Relaxed structures: P6/mmm LaGa2(0001) on P63/mmc Co(0001)

1 cell of LaGa2(0001) on 3 of Co(0001), with [2-1-10] along [1-100]; the film is strained by −0.3% and −0.3% in the plane and +0.3% along its normal. The learned potential PET-MAD placed the film on the substrate, for up to three pairs of terminations. DFT then relaxed up to 6 Å on each side of the interface, with the rest of the substrate held and the rest of the film rigid, and the same atoms of each slab alone.

The interface (18 Co, 6 Ga and 3 La atoms), relaxed in r2SCAN+rVV10:
27
Lattice="0 4.2717 0 -3.6994 -2.1358 0 0 0 35.84" pbc="T T F"
Co -1.233 -0.712 6.548
Co -2.466 1.424 6.548
Co 0 1.424 6.548
Co -2.466 -1.424 8.55
Co -1.233 0.712 8.55
Co 0 2.848 8.55
Co -1.233 -0.712 10.551
Co -2.466 1.424 10.551
Co 0 1.424 10.551
Co -3.696 0.71 12.511
Co -1.231 0.71 12.511
Co -2.464 2.847 12.511
Co -2.464 1.427 14.579
Co -0.001 1.42 14.579
Co -1.224 3.555 14.579
Co -2.463 -1.414 16.525
Co -3.684 0.703 16.526
Co -1.24 0.705 16.525
Ga -0.005 0.004 18.617
Ga -1.239 2.138 18.617
La -2.473 0.004 20.632
Ga -0.006 0.003 22.93
Ga -1.239 2.139 22.93
La -2.466 0.004 25.084
Ga -0.005 -0.001 27.416
Ga -1.239 2.135 27.413
La -2.473 0.004 29.347

The strained slab of P6/mmm LaGa2(0001) alone (6 Ga and 3 La atoms), relaxed in r2SCAN+rVV10:
9
Lattice="0 4.2717 0 -3.6994 -2.1358 0 0 0 24" pbc="T T F"
Ga -1.234 2.141 6.597
Ga -0.008 4.266 6.597
La -2.471 0 8.517
Ga -0.005 0 10.848
Ga -1.239 2.135 10.848
La -2.466 0 13.002
Ga -1.238 2.132 15.331
Ga -0.005 4.268 15.333
La -2.473 0.001 17.264

The interface (18 Co, 6 Ga and 3 La atoms), relaxed in r2SCAN+rVV10:
27
Lattice="0 4.2717 0 -3.6994 -2.1358 0 0 0 38.4" pbc="T T F"
Co -1.233 -0.712 7.663
Co -2.466 1.424 7.663
Co 0 1.424 7.663
Co -2.466 -1.424 9.664
Co -1.233 0.712 9.664
Co 0 2.848 9.664
Co -1.233 -0.712 11.665
Co -2.466 1.424 11.665
Co 0 1.424 11.665
Co -3.697 0.71 13.644
Co -1.231 0.711 13.613
Co -2.464 2.847 13.612
Co -3.691 -0.743 15.678
Co -1.253 -0.701 15.681
Co -2.435 1.434 15.677
Co 0 2.849 17.522
Co -1.234 0.711 17.688
Co -2.47 2.845 17.691
La -0.02 2.828 20.145
Ga -2.483 2.829 22.259
Ga -1.25 0.693 22.478
La -0.019 2.825 24.58
Ga -1.252 0.689 26.827
Ga -2.485 2.825 26.827
La -0.013 2.825 28.998
Ga -1.252 0.68 30.909
Ga -2.483 2.816 30.908

The strained slab of P6/mmm LaGa2(0001) alone (6 Ga and 3 La atoms), relaxed in r2SCAN+rVV10:
9
Lattice="0 4.2717 0 -3.6994 -2.1358 0 0 0 24" pbc="T T F"
La -0.011 2.82 6.587
Ga -1.243 0.686 8.63
Ga -2.475 2.823 8.687
La -0.01 2.821 10.961
Ga -1.244 0.685 13.169
Ga -2.478 2.821 13.169
La -0.005 2.821 15.341
Ga -1.244 0.676 17.252
Ga -2.476 2.812 17.251
